Relaxed point defects in YAlSi (I41md)

Each is one defect in a periodic cell, named by the atoms that it adds and removes. Nearby atoms may have rearranged, and its site needn't be the most stable one. Unless it was free, the lattice is the bulk crystal's, which may come from another functional.

One Y vacancy (Al18Si18Y17), relaxed in r2SCAN:
53
Lattice="6.1607 6.1607 7.2178 6.1607 -6.1607 7.2178 24.6429 0 14.4357" pbc="T T T"
Y 4.101 -2.049 3.622
Y 4.101 2.049 3.622
Si 6.161 0 4.814
Al 8.227 0 6.016
Y 6.161 -2.074 7.218
Y 6.161 2.074 7.218
Si 8.262 -4.077 8.424
Si 8.213 0 8.398
Si 12.321 0 8.359
Si 8.262 4.077 8.424
Al 12.321 -2.061 9.587
Al 12.321 2.061 9.587
Y 10.27 0 10.744
Y 14.373 0 10.744
Y 14.382 -4.112 10.84
Y 18.482 0 10.836
Y 14.382 4.112 10.84
Si 12.321 -2.128 11.95
Si 12.321 2.128 11.95
Si 16.355 -2.061 12.054
Si 16.355 2.061 12.054
Al 18.482 -2.009 13.216
Al 18.482 2.009 13.216
Al 14.244 -1.673 13.294
Al 14.244 1.673 13.294
Y 16.424 -4.083 14.431
Y 20.54 -4.083 14.431
Y 16.424 4.083 14.431
Y 20.54 4.083 14.431
Y 16.463 0 14.508
Y 20.501 0 14.508
Si 22.541 -2.084 15.642
Si 18.482 -2.041 15.602
Si 18.482 2.041 15.602
Si 22.541 2.084 15.642
Al 22.924 0 16.754
Al 26.361 0 16.754
Al 22.597 -4.12 16.871
Al 18.482 0 16.878
Al 22.597 4.12 16.871
Y 24.643 -2.113 18.107
Y 24.643 2.113 18.107
Si 22.587 0 19.17
Si 26.699 0 19.17
Si 26.77 -4.099 19.272
Si 26.77 4.099 19.272
Al 24.643 0 20.424
Al 28.881 -4.488 20.512
Al 28.738 0 20.452
Al 28.881 4.488 20.512
Si 28.752 0 22.834
Al 32.85 -2.04 24.089
Al 32.85 2.04 24.089

One Al vacancy (Al17Si18Y18), relaxed in r2SCAN:
53
Lattice="6.1607 6.1607 7.2178 6.1607 -6.1607 7.2178 24.6429 0 14.4357" pbc="T T T"
Si 6.161 0 4.812
Al 8.292 0 5.947
Y 6.161 -2.036 7.213
Y 6.161 2.036 7.213
Si 12.321 0 8.13
Si 8.213 -4.131 8.422
Si 8.205 0 8.357
Si 8.213 4.131 8.422
Al 8.218 -2.049 9.618
Al 12.321 -1.948 9.58
Al 12.321 1.948 9.58
Al 8.218 2.049 9.618
Y 10.282 -4.088 10.834
Y 14.361 -4.088 10.834
Y 10.265 0 10.839
Y 14.378 0 10.839
Y 18.482 0 10.838
Y 10.282 4.088 10.834
Y 14.361 4.088 10.834
Si 12.321 -2.048 11.989
Si 16.425 -2.034 12.006
Si 12.321 2.048 11.989
Si 16.425 2.034 12.006
Al 14.37 -2.052 13.247
Al 14.37 2.052 13.247
Al 18.482 -2.086 13.252
Al 18.482 2.086 13.252
Y 16.437 -4.12 14.431
Y 16.437 4.12 14.431
Y 16.427 0 14.458
Y 20.537 0 14.458
Y 24.643 0 14.494
Si 18.482 -2.078 15.642
Si 22.591 -2.03 15.639
Si 22.591 2.03 15.639
Si 18.482 2.078 15.642
Al 22.586 -4.112 16.836
Al 22.586 4.112 16.836
Al 18.482 0 16.856
Al 22.556 0 16.959
Al 26.73 0 16.959
Y 24.643 -2.054 18.074
Y 24.643 2.054 18.074
Si 26.7 -4.127 19.224
Si 26.7 4.127 19.224
Si 22.832 0 19.372
Si 26.454 0 19.372
Al 28.673 0 20.383
Al 28.755 -4.108 20.464
Al 28.755 4.108 20.464
Y 26.688 -2.041 21.649
Y 26.688 2.041 21.649
Si 28.759 0 22.792

One Si vacancy (Al18Si17Y18), relaxed in r2SCAN:
53
Lattice="6.1607 6.1607 7.2178 6.1607 -6.1607 7.2178 24.6429 0 14.4357" pbc="T T T"
Si 6.161 0 4.739
Al 8.234 0 5.97
Y 6.161 -2.042 7.211
Y 6.161 2.042 7.211
Si 8.182 -4.133 8.409
Si 8.197 0 8.376
Si 8.182 4.133 8.409
Al 12.321 -1.445 9.246
Al 12.321 1.445 9.246
Y 10.301 -4.067 10.801
Y 14.342 -4.067 10.801
Y 18.482 0 10.849
Y 10.301 4.067 10.801
Y 14.342 4.067 10.801
Y 10.193 0 10.883
Y 14.45 0 10.883
Si 12.321 -2.028 11.799
Si 12.321 2.028 11.799
Si 16.425 -2.047 12.031
Si 16.425 2.047 12.031
Al 14.3 -2.033 13.209
Al 14.3 2.033 13.209
Al 18.482 -2.017 13.304
Al 18.482 2.017 13.304
Y 16.34 -4.029 14.404
Y 16.34 4.029 14.404
Y 16.393 0 14.452
Y 20.571 0 14.452
Y 24.643 0 14.465
Si 22.621 -2.028 15.627
Si 22.621 2.028 15.627
Si 18.482 -2.216 15.705
Si 18.482 2.216 15.705
Al 18.482 0 16.761
Al 22.625 -4.102 16.851
Al 22.577 0 16.943
Al 26.709 0 16.943
Al 22.625 4.102 16.851
Y 24.643 -2.041 18.133
Y 24.643 2.041 18.133
Si 26.7 -4.114 19.249
Si 26.7 4.114 19.249
Si 22.746 0 19.373
Si 26.54 0 19.373
Al 28.825 -4.127 20.427
Al 28.731 0 20.406
Al 28.825 4.127 20.427
Al 24.643 0 21.132
Y 26.785 -2.132 21.622
Y 26.785 2.132 21.622
Si 28.768 0 22.812
Al 32.822 -2.058 24.069
Al 32.822 2.058 24.069
